Relaxed surfaces of Au11Cu10AgPd2 (P4/mmm)

Miller indices refer to the conventional cell with roughly a = 5.7 Å, c = 21.9 Å. A slab's termination, or an adsorbate's site, needn't be the most stable one. Unless it was free, the lattice is the bulk crystal's, which may come from another functional.

A (001) slab (2 Ag, 22 Au, 20 Cu and 4 Pd atoms), relaxed in r2SCAN with the first 24 atoms held:
48
Lattice="5.6937 0 0 0 5.6937 0 0 0 34.1489" pbc="T T F"
Cu 0 0 12.566
Cu 2.847 0 12.56
Cu 0 2.847 12.56
Cu 2.847 2.847 12.557
Au 1.42 1.42 14.333
Au 4.273 1.42 14.333
Au 1.42 4.273 14.333
Au 4.273 4.273 14.333
Ag 0 0 16.51
Au 2.847 0 16.541
Au 0 2.847 16.541
Au 2.847 2.847 16.485
Cu 1.459 1.459 18.288
Cu 4.235 1.459 18.288
Cu 1.459 4.235 18.288
Cu 4.235 4.235 18.288
Au 0 0 19.916
Pd 2.847 0 20.002
Pd 0 2.847 20.002
Au 2.847 2.847 20.08
Cu 1.378 1.378 21.717
Cu 4.316 1.378 21.717
Cu 1.378 4.316 21.717
Cu 4.316 4.316 21.717
Au 1.423 1.423 7.237
Au 4.27 1.423 7.237
Au 1.423 4.27 7.237
Au 4.27 4.27 7.237
Cu 0 0 8.968
Cu 2.847 0 8.967
Cu 0 2.847 8.967
Cu 2.847 2.847 8.969
Au 1.423 1.423 10.771
Au 4.271 1.423 10.771
Au 1.423 4.271 10.771
Au 4.271 4.271 10.771
Pd 2.847 0 23.417
Pd 0 2.847 23.417
Au 2.847 2.847 23.356
Au 0 0 23.512
Cu 1.453 1.453 25.151
Cu 4.241 1.453 25.151
Cu 1.453 4.241 25.151
Cu 4.241 4.241 25.151
Au 2.847 0 26.842
Au 0 2.847 26.842
Ag 0 0 26.928
Au 2.847 2.847 26.929

A (001) slab (2 Ag, 22 Au, 20 Cu and 4 Pd atoms), relaxed in RPBE with the first 24 atoms held:
48
Lattice="5.775 0 0 0 5.775 0 0 0 34.8731" pbc="T T F"
Ag 0 0 5.936
Au 2.888 0 6.049
Au 0 2.888 6.049
Au 2.888 2.888 5.959
Cu 1.474 1.474 7.809
Cu 4.301 1.474 7.809
Cu 1.474 4.301 7.809
Cu 4.301 4.301 7.809
Au 0 0 9.512
Pd 2.888 0 9.599
Pd 0 2.888 9.599
Au 2.888 2.888 9.682
Cu 1.396 1.396 11.382
Cu 4.379 1.396 11.382
Cu 1.396 4.379 11.382
Cu 4.379 4.379 11.382
Au 2.888 2.888 13.083
Pd 2.888 0 13.165
Pd 0 2.888 13.165
Au 0 0 13.253
Cu 1.482 1.482 14.945
Cu 4.293 1.482 14.945
Cu 1.482 4.293 14.945
Cu 4.293 4.293 14.945
Ag 0 0 16.799
Au 2.888 0 16.759
Au 0 2.888 16.759
Au 2.888 2.888 16.818
Au 1.441 1.441 19.024
Au 4.334 1.441 19.024
Au 1.441 4.334 19.024
Au 4.334 4.334 19.024
Cu 0 0 20.848
Cu 2.888 0 20.855
Cu 0 2.888 20.855
Cu 2.888 2.888 20.86
Au 1.444 1.444 22.711
Au 4.331 1.444 22.711
Au 1.444 4.331 22.711
Au 4.331 4.331 22.711
Cu 0 0 24.576
Cu 2.888 0 24.577
Cu 0 2.888 24.577
Cu 2.888 2.888 24.575
Au 1.444 1.444 26.374
Au 4.331 1.444 26.374
Au 1.444 4.331 26.374
Au 4.331 4.331 26.374

A (001) slab with O added as an adsorbate (4 Ag, 44 Au, 40 Cu, 1 O and 8 Pd atoms), relaxed in RPBE with the first 48 atoms held:
97
Lattice="5.775 5.775 0 -5.775 5.775 0 0 0 34.8731" pbc="T T F"
Au -1.444 1.444 5.983
Au 1.444 1.444 5.983
Au -4.331 4.331 5.983
Au -1.444 4.331 5.983
Au 1.444 4.331 5.983
Au 4.331 4.331 5.983
Au -1.444 7.219 5.983
Au 1.444 7.219 5.983
Cu 0 0 7.781
Cu -2.888 2.888 7.784
Cu 0 2.888 7.781
Cu 2.888 2.888 7.784
Cu -2.888 5.775 7.781
Cu 0 5.775 7.781
Cu 2.888 5.775 7.781
Cu 0 8.663 7.781
Au -1.442 1.442 9.647
Au 1.442 1.442 9.647
Au -4.333 4.333 9.647
Au -1.442 4.333 9.647
Au 1.442 4.333 9.647
Au 4.333 4.333 9.647
Au -1.442 7.217 9.647
Au 1.442 7.217 9.647
Cu 0 0 11.516
Cu -2.888 2.888 11.502
Cu 0 2.888 11.507
Cu 2.888 2.888 11.502
Cu -2.888 5.775 11.507
Cu 0 5.775 11.516
Cu 2.888 5.775 11.507
Cu 0 8.663 11.507
Au -1.442 1.442 13.345
Au 1.442 1.442 13.345
Au -4.333 4.333 13.345
Au -1.442 4.333 13.345
Au 1.442 4.333 13.345
Au 4.333 4.333 13.345
Au -1.442 7.217 13.345
Au 1.442 7.217 13.345
Ag 0 0 15.576
Au -2.888 2.888 15.559
Au 0 2.888 15.611
Au 2.888 2.888 15.559
Au -2.888 5.775 15.611
Ag 0 5.775 15.576
Au 2.888 5.775 15.611
Au 0 8.663 15.611
Cu -1.468 1.468 17.421
Cu -4.303 4.303 17.419
Cu -1.472 4.304 17.42
Cu 1.472 4.303 17.417
Cu -4.303 7.241 17.419
Cu -1.469 7.244 17.422
Cu 1.471 7.247 17.42
Cu -1.466 10.078 17.419
Au -5.771 5.771 19.136
Au 0.004 5.771 19.129
Au -2.885 2.885 19.25
Pd 0.004 2.886 19.191
Pd -2.886 5.772 19.201
Pd 2.889 5.771 19.191
Au -2.886 8.661 19.243
Pd 0.003 8.661 19.201
Cu -1.413 1.413 20.962
Cu -4.354 4.354 20.972
Cu -1.41 4.354 20.967
Cu 1.421 4.354 20.975
Cu -4.354 7.192 20.968
Cu -1.414 7.189 20.958
Cu 1.421 7.185 20.967
Cu -1.417 10.129 20.968
Au -2.874 2.874 22.702
Pd 0.003 2.882 22.739
Pd -2.872 5.778 22.722
Pd 2.893 5.772 22.739
Pd -0.003 8.647 22.722
Au -2.878 8.653 22.71
Au -0.005 0.005 22.786
Au 0 5.775 22.794
Cu -4.307 4.307 24.462
Cu -1.48 4.33 24.533
Cu 1.453 4.322 24.503
Cu -4.306 7.192 24.516
Cu 1.445 7.255 24.533
Cu -1.417 10.081 24.516
Cu -1.449 1.449 24.559
Cu -1.439 7.214 24.588
Au 0.039 2.893 26.255
Au 2.88 2.895 26.317
Au 2.882 5.736 26.255
Au -2.895 5.787 26.317
Au -0.012 8.67 26.317
Au -2.804 2.804 26.402
Ag 0.007 5.768 26.409
Ag -0.034 0.034 26.499
O -4.236 4.236 27.416

A (001) slab with O added as an adsorbate (4 Ag, 44 Au, 40 Cu, 1 O and 8 Pd atoms), relaxed in RPBE with the first 48 atoms held:
97
Lattice="5.775 5.775 0 -5.775 5.775 0 0 0 34.8731" pbc="T T F"
Au -1.444 1.444 5.983
Au 1.444 1.444 5.983
Au -4.331 4.331 5.983
Au -1.444 4.331 5.983
Au 1.444 4.331 5.983
Au 4.331 4.331 5.983
Au -1.444 7.219 5.983
Au 1.444 7.219 5.983
Cu 0 0 7.781
Cu -2.888 2.888 7.784
Cu 0 2.888 7.781
Cu 2.888 2.888 7.784
Cu -2.888 5.775 7.781
Cu 0 5.775 7.781
Cu 2.888 5.775 7.781
Cu 0 8.663 7.781
Au -1.442 1.442 9.647
Au 1.442 1.442 9.647
Au -4.333 4.333 9.647
Au -1.442 4.333 9.647
Au 1.442 4.333 9.647
Au 4.333 4.333 9.647
Au -1.442 7.217 9.647
Au 1.442 7.217 9.647
Cu 0 0 11.516
Cu -2.888 2.888 11.502
Cu 0 2.888 11.507
Cu 2.888 2.888 11.502
Cu -2.888 5.775 11.507
Cu 0 5.775 11.516
Cu 2.888 5.775 11.507
Cu 0 8.663 11.507
Au -1.442 1.442 13.345
Au 1.442 1.442 13.345
Au -4.333 4.333 13.345
Au -1.442 4.333 13.345
Au 1.442 4.333 13.345
Au 4.333 4.333 13.345
Au -1.442 7.217 13.345
Au 1.442 7.217 13.345
Ag 0 0 15.576
Au -2.888 2.888 15.559
Au 0 2.888 15.611
Au 2.888 2.888 15.559
Au -2.888 5.775 15.611
Ag 0 5.775 15.576
Au 2.888 5.775 15.611
Au 0 8.663 15.611
Cu -1.462 1.486 17.422
Cu 1.463 1.492 17.422
Cu -1.462 4.289 17.422
Cu 1.463 4.283 17.422
Cu -1.461 7.261 17.422
Cu 1.465 7.262 17.421
Cu -1.461 10.064 17.422
Cu 1.465 10.064 17.421
Au -5.772 5.775 19.123
Au 0.003 5.775 19.123
Pd -0.001 2.888 19.247
Pd -2.887 5.776 19.151
Pd 2.888 5.774 19.151
Pd 0.004 8.663 19.236
Au -2.888 2.888 19.26
Au -2.883 8.663 19.263
Cu -4.33 4.404 20.973
Cu -1.441 4.4 20.969
Cu 1.444 4.396 20.969
Cu 4.34 4.398 20.969
Cu 1.445 7.146 20.973
Cu 4.334 7.15 20.969
Cu -4.331 7.154 20.969
Cu -1.435 7.152 20.969
Pd 0.01 2.888 22.649
Au -2.882 2.888 22.679
Au -2.882 8.663 22.689
Pd 0.008 8.663 22.651
Au -0.001 0.004 22.814
Pd -2.876 5.782 22.811
Au -0.001 5.771 22.814
Pd 2.899 5.768 22.811
Cu -1.372 1.548 24.536
Cu 1.426 1.546 24.546
Cu -1.372 4.227 24.536
Cu 1.426 4.229 24.546
Cu -1.431 7.312 24.537
Cu 1.431 7.259 24.496
Cu -1.431 10.013 24.537
Cu 1.431 10.066 24.496
Au -2.861 5.755 26.155
Au 2.914 5.795 26.155
Au 0.059 8.663 26.321
Au 2.864 8.663 26.32
Ag -5.756 5.756 26.395
Ag 0.019 5.794 26.395
Au -0.096 2.888 26.502
Au -2.71 8.663 26.538
O 1.457 2.888 27.837

A (001) slab with O added as an adsorbate (4 Ag, 44 Au, 40 Cu, 1 O and 8 Pd atoms), relaxed in RPBE with the first 48 atoms held:
97
Lattice="5.775 5.775 0 -5.775 5.775 0 0 0 34.8731" pbc="T T F"
Ag 0 0 5.936
Ag 0 5.775 5.936
Au -2.888 2.888 5.959
Au 0 2.888 6.049
Au 2.888 2.888 5.959
Au -2.888 5.775 6.049
Au 2.888 5.775 6.049
Au 0 8.663 6.049
Cu -1.474 1.474 7.809
Cu 1.474 1.474 7.809
Cu -4.301 4.301 7.809
Cu -1.474 4.301 7.809
Cu 1.474 4.301 7.809
Cu 4.301 4.301 7.809
Cu -1.474 7.249 7.809
Cu 1.474 7.249 7.809
Au 0 0 9.512
Au 0 5.775 9.512
Pd 0 2.888 9.599
Pd -2.888 5.775 9.599
Pd 2.888 5.775 9.599
Pd 0 8.663 9.599
Au -2.888 2.888 9.682
Au 2.888 2.888 9.682
Cu -1.396 1.396 11.382
Cu 1.396 1.396 11.382
Cu -4.379 4.379 11.382
Cu -1.396 4.379 11.382
Cu 1.396 4.379 11.382
Cu 4.379 4.379 11.382
Cu -1.396 7.171 11.382
Cu 1.396 7.171 11.382
Au -2.888 2.888 13.083
Au 2.888 2.888 13.083
Pd 0 2.888 13.165
Pd -2.888 5.775 13.165
Pd 2.888 5.775 13.165
Pd 0 8.663 13.165
Au 0 0 13.253
Au 0 5.775 13.253
Cu -1.482 1.482 14.945
Cu 1.482 1.482 14.945
Cu -4.293 4.293 14.945
Cu -1.482 4.293 14.945
Cu 1.482 4.293 14.945
Cu 4.293 4.293 14.945
Cu -1.482 7.257 14.945
Cu 1.482 7.257 14.945
Ag -0.001 0.004 16.796
Au -0.001 2.888 16.754
Au -2.888 5.775 16.755
Ag 0.001 5.779 16.796
Au 2.888 5.775 16.751
Au -2.888 8.66 16.821
Au 0.001 8.663 16.754
Au 2.888 8.659 16.817
Au 1.439 1.441 19.033
Au -1.441 4.332 19.014
Au 1.441 4.333 19.013
Au -1.439 7.216 19.033
Au 1.446 7.216 19.043
Au 4.329 7.216 19.043
Au -1.441 10.108 19.013
Au 1.441 10.107 19.014
Cu -2.888 2.92 20.87
Cu 0.001 2.904 20.858
Cu 2.888 2.903 20.864
Cu 2.888 5.741 20.862
Cu -2.888 5.759 20.856
Cu 0.001 5.758 20.852
Cu -0.001 8.679 20.858
Cu -0.001 11.533 20.852
Au -4.339 4.338 22.742
Au -1.436 4.338 22.742
Au 1.438 4.323 22.746
Au -4.328 7.217 22.689
Au -1.447 7.217 22.689
Au 1.444 7.217 22.679
Au 4.331 7.217 22.679
Au -1.438 10.098 22.746
Cu 2.888 5.783 24.542
Cu 2.888 8.656 24.539
Cu 0.038 0.072 24.591
Cu 0.037 2.814 24.591
Cu -2.888 5.847 24.609
Cu -0.038 5.847 24.591
Cu -2.888 8.583 24.612
Cu -0.037 8.589 24.591
Au -1.441 4.304 26.311
Au 1.44 4.357 26.312
Au 4.335 4.357 26.312
Au 1.441 10.079 26.311
Au 1.48 7.219 26.362
Au 4.295 7.219 26.362
Au 1.311 1.446 26.573
Au -1.311 7.221 26.573
O -2.888 7.197 27.887

A (001) slab with O2H added as an adsorbate (4 Ag, 44 Au, 40 Cu, 1 H, 2 O and 8 Pd atoms), relaxed in RPBE with the first 48 atoms held:
99
Lattice="5.775 5.775 0 -5.775 5.775 0 0 0 34.8731" pbc="T T F"
Au -1.444 1.444 5.983
Au 1.444 1.444 5.983
Au -4.331 4.331 5.983
Au -1.444 4.331 5.983
Au 1.444 4.331 5.983
Au 4.331 4.331 5.983
Au -1.444 7.219 5.983
Au 1.444 7.219 5.983
Cu 0 0 7.781
Cu -2.888 2.888 7.784
Cu 0 2.888 7.781
Cu 2.888 2.888 7.784
Cu -2.888 5.775 7.781
Cu 0 5.775 7.781
Cu 2.888 5.775 7.781
Cu 0 8.663 7.781
Au -1.442 1.442 9.647
Au 1.442 1.442 9.647
Au -4.333 4.333 9.647
Au -1.442 4.333 9.647
Au 1.442 4.333 9.647
Au 4.333 4.333 9.647
Au -1.442 7.217 9.647
Au 1.442 7.217 9.647
Cu 0 0 11.516
Cu -2.888 2.888 11.502
Cu 0 2.888 11.507
Cu 2.888 2.888 11.502
Cu -2.888 5.775 11.507
Cu 0 5.775 11.516
Cu 2.888 5.775 11.507
Cu 0 8.663 11.507
Au -1.442 1.442 13.345
Au 1.442 1.442 13.345
Au -4.333 4.333 13.345
Au -1.442 4.333 13.345
Au 1.442 4.333 13.345
Au 4.333 4.333 13.345
Au -1.442 7.217 13.345
Au 1.442 7.217 13.345
Ag 0 0 15.576
Au -2.888 2.888 15.559
Au 0 2.888 15.611
Au 2.888 2.888 15.559
Au -2.888 5.775 15.611
Ag 0 5.775 15.576
Au 2.888 5.775 15.611
Au 0 8.663 15.611
Cu -1.455 1.48 17.421
Cu 1.456 1.48 17.422
Cu -1.457 4.295 17.421
Cu 1.459 4.295 17.421
Cu -1.457 7.253 17.42
Cu 1.459 7.253 17.42
Cu -1.457 10.071 17.421
Cu 1.459 10.071 17.421
Au -5.774 5.774 19.143
Au 0.001 5.776 19.142
Au -2.888 2.887 19.241
Pd 0.001 2.888 19.237
Pd -2.885 5.775 19.156
Pd 2.888 5.774 19.156
Au -2.884 8.662 19.241
Pd 0.001 8.661 19.234
Cu -4.318 4.38 20.971
Cu -1.453 4.379 20.971
Cu 1.455 4.377 20.969
Cu 4.323 4.379 20.972
Cu -4.313 7.169 20.97
Cu -1.456 7.168 20.976
Cu 1.46 7.168 20.975
Cu 4.317 7.17 20.968
Au -2.885 2.891 22.734
Pd 0.002 2.877 22.657
Au 2.889 2.89 22.734
Pd 0.003 8.663 22.663
Au 0.001 0.005 22.766
Pd -2.884 5.767 22.809
Au 0.003 5.769 22.77
Pd 2.887 5.765 22.804
Cu -1.375 1.482 24.543
Cu 1.372 1.486 24.548
Cu -1.348 4.245 24.546
Cu 1.355 4.244 24.55
Cu -1.398 7.255 24.51
Cu 1.408 7.251 24.511
Cu -1.372 10.094 24.537
Cu 1.375 10.096 24.538
Au -2.861 5.767 26.168
Au 2.87 5.764 26.176
Au 0.005 8.63 26.341
Au -2.851 8.663 26.303
Au 2.861 8.662 26.297
Ag 0.005 5.785 26.439
Au 0.009 2.92 26.461
Ag 0.007 11.463 26.557
O -0.22 1.498 28.242
O 0.933 1.473 29.159
H 0.575 2.019 29.885

A (001) slab with O2H added as an adsorbate (4 Ag, 44 Au, 40 Cu, 1 H, 2 O and 8 Pd atoms), relaxed in RPBE with the first 48 atoms held:
99
Lattice="5.775 5.775 0 -5.775 5.775 0 0 0 34.8731" pbc="T T F"
Au -1.444 1.444 5.983
Au 1.444 1.444 5.983
Au -4.331 4.331 5.983
Au -1.444 4.331 5.983
Au 1.444 4.331 5.983
Au 4.331 4.331 5.983
Au -1.444 7.219 5.983
Au 1.444 7.219 5.983
Cu 0 0 7.781
Cu -2.888 2.888 7.784
Cu 0 2.888 7.781
Cu 2.888 2.888 7.784
Cu -2.888 5.775 7.781
Cu 0 5.775 7.781
Cu 2.888 5.775 7.781
Cu 0 8.663 7.781
Au -1.442 1.442 9.647
Au 1.442 1.442 9.647
Au -4.333 4.333 9.647
Au -1.442 4.333 9.647
Au 1.442 4.333 9.647
Au 4.333 4.333 9.647
Au -1.442 7.217 9.647
Au 1.442 7.217 9.647
Cu 0 0 11.516
Cu -2.888 2.888 11.502
Cu 0 2.888 11.507
Cu 2.888 2.888 11.502
Cu -2.888 5.775 11.507
Cu 0 5.775 11.516
Cu 2.888 5.775 11.507
Cu 0 8.663 11.507
Au -1.442 1.442 13.345
Au 1.442 1.442 13.345
Au -4.333 4.333 13.345
Au -1.442 4.333 13.345
Au 1.442 4.333 13.345
Au 4.333 4.333 13.345
Au -1.442 7.217 13.345
Au 1.442 7.217 13.345
Ag 0 0 15.576
Au -2.888 2.888 15.559
Au 0 2.888 15.611
Au 2.888 2.888 15.559
Au -2.888 5.775 15.611
Ag 0 5.775 15.576
Au 2.888 5.775 15.611
Au 0 8.663 15.611
Cu -1.465 1.485 17.422
Cu 1.465 1.487 17.423
Cu -1.465 4.289 17.422
Cu 1.465 4.287 17.422
Cu -1.466 7.259 17.421
Cu 1.467 7.259 17.421
Cu -1.466 10.064 17.422
Cu 1.467 10.064 17.421
Au 0 5.776 19.12
Au 0.001 11.548 19.12
Pd 0 2.887 19.234
Pd -2.887 5.774 19.16
Pd 2.889 5.775 19.16
Pd 0.002 8.662 19.231
Au -2.886 8.662 19.264
Au 2.886 8.662 19.263
Cu -4.338 4.397 20.974
Cu -1.433 4.393 20.972
Cu 1.435 4.399 20.968
Cu 4.342 4.393 20.971
Cu -4.34 7.15 20.97
Cu -1.434 7.155 20.971
Cu 1.436 7.15 20.974
Cu 4.344 7.156 20.969
Au -2.882 2.885 22.682
Pd 0.012 2.887 22.662
Au 2.884 2.887 22.68
Pd 0.003 8.661 22.666
Pd -2.881 5.774 22.803
Au -0.004 5.775 22.82
Pd 2.896 5.775 22.797
Au 5.773 5.774 22.82
Cu -1.383 1.537 24.538
Cu -1.387 4.232 24.535
Cu 1.428 4.242 24.545
Cu -1.452 7.303 24.533
Cu 1.434 7.266 24.506
Cu -1.447 10.02 24.532
Cu 1.431 10.052 24.507
Cu 1.425 1.538 24.551
Au -2.876 5.751 26.176
Au 2.899 5.791 26.177
Au 0.042 8.657 26.335
Au -0.077 2.883 26.434
Ag 0.004 5.791 26.383
Au -2.779 8.656 26.446
Au 2.852 8.657 26.356
Ag 0.003 11.526 26.388
O 1.412 3.088 28.182
O 1.325 1.942 29.107
H 1.912 2.262 29.818

A (001) slab with O2H added as an adsorbate (4 Ag, 44 Au, 40 Cu, 1 H, 2 O and 8 Pd atoms), relaxed in RPBE with the first 48 atoms held:
99
Lattice="5.775 5.775 0 -5.775 5.775 0 0 0 34.8731" pbc="T T F"
Ag 0 0 5.936
Ag 0 5.775 5.936
Au -2.888 2.888 5.959
Au 0 2.888 6.049
Au 2.888 2.888 5.959
Au -2.888 5.775 6.049
Au 2.888 5.775 6.049
Au 0 8.663 6.049
Cu -1.474 1.474 7.809
Cu 1.474 1.474 7.809
Cu -4.301 4.301 7.809
Cu -1.474 4.301 7.809
Cu 1.474 4.301 7.809
Cu 4.301 4.301 7.809
Cu -1.474 7.249 7.809
Cu 1.474 7.249 7.809
Au 0 0 9.512
Au 0 5.775 9.512
Pd 0 2.888 9.599
Pd -2.888 5.775 9.599
Pd 2.888 5.775 9.599
Pd 0 8.663 9.599
Au -2.888 2.888 9.682
Au 2.888 2.888 9.682
Cu -1.396 1.396 11.382
Cu 1.396 1.396 11.382
Cu -4.379 4.379 11.382
Cu -1.396 4.379 11.382
Cu 1.396 4.379 11.382
Cu 4.379 4.379 11.382
Cu -1.396 7.171 11.382
Cu 1.396 7.171 11.382
Au -2.888 2.888 13.083
Au 2.888 2.888 13.083
Pd 0 2.888 13.165
Pd -2.888 5.775 13.165
Pd 2.888 5.775 13.165
Pd 0 8.663 13.165
Au 0 0 13.253
Au 0 5.775 13.253
Cu -1.482 1.482 14.945
Cu 1.482 1.482 14.945
Cu -4.293 4.293 14.945
Cu -1.482 4.293 14.945
Cu 1.482 4.293 14.945
Cu 4.293 4.293 14.945
Cu -1.482 7.257 14.945
Cu 1.482 7.257 14.945
Ag 0 0.004 16.794
Au -0.001 2.888 16.751
Au 2.887 2.886 16.818
Au -2.888 5.774 16.753
Ag 0 5.779 16.794
Au 2.887 5.776 16.751
Au 0 8.663 16.751
Au 2.887 8.658 16.819
Au -1.443 1.442 19.04
Au -1.442 4.333 19.015
Au 1.439 4.334 19.012
Au 4.335 4.334 19.011
Au -4.332 7.216 19.03
Au -1.444 7.216 19.032
Au 1.442 7.217 19.041
Au 1.44 10.107 19.015
Cu -0.001 11.535 20.849
Cu -2.887 2.912 20.866
Cu 0.004 2.903 20.855
Cu 2.886 2.916 20.862
Cu -2.888 5.749 20.856
Cu 2.887 5.75 20.858
Cu -0.001 5.759 20.851
Cu -0.005 8.679 20.856
Au -1.442 1.445 22.684
Au -1.437 4.331 22.738
Au 1.438 4.332 22.743
Au -4.324 7.217 22.679
Au -1.453 7.218 22.679
Au 1.441 7.219 22.683
Au -1.44 10.107 22.74
Au 1.435 10.106 22.739
Cu 2.885 5.795 24.55
Cu 2.886 8.65 24.547
Cu 0.038 0.069 24.581
Cu 0.043 2.82 24.586
Cu -2.887 5.838 24.603
Cu -0.04 5.844 24.584
Cu -2.889 8.591 24.609
Cu -0.043 8.596 24.585
Au -1.439 4.311 26.318
Au 1.439 4.358 26.319
Au 4.336 4.359 26.315
Au 1.438 10.085 26.316
Au 1.482 7.224 26.383
Au 4.292 7.224 26.379
Au 1.352 1.449 26.495
Au -1.351 7.229 26.488
O -2.889 6.973 28.215
O -2.856 8.086 29.181
H -3.271 7.645 29.947
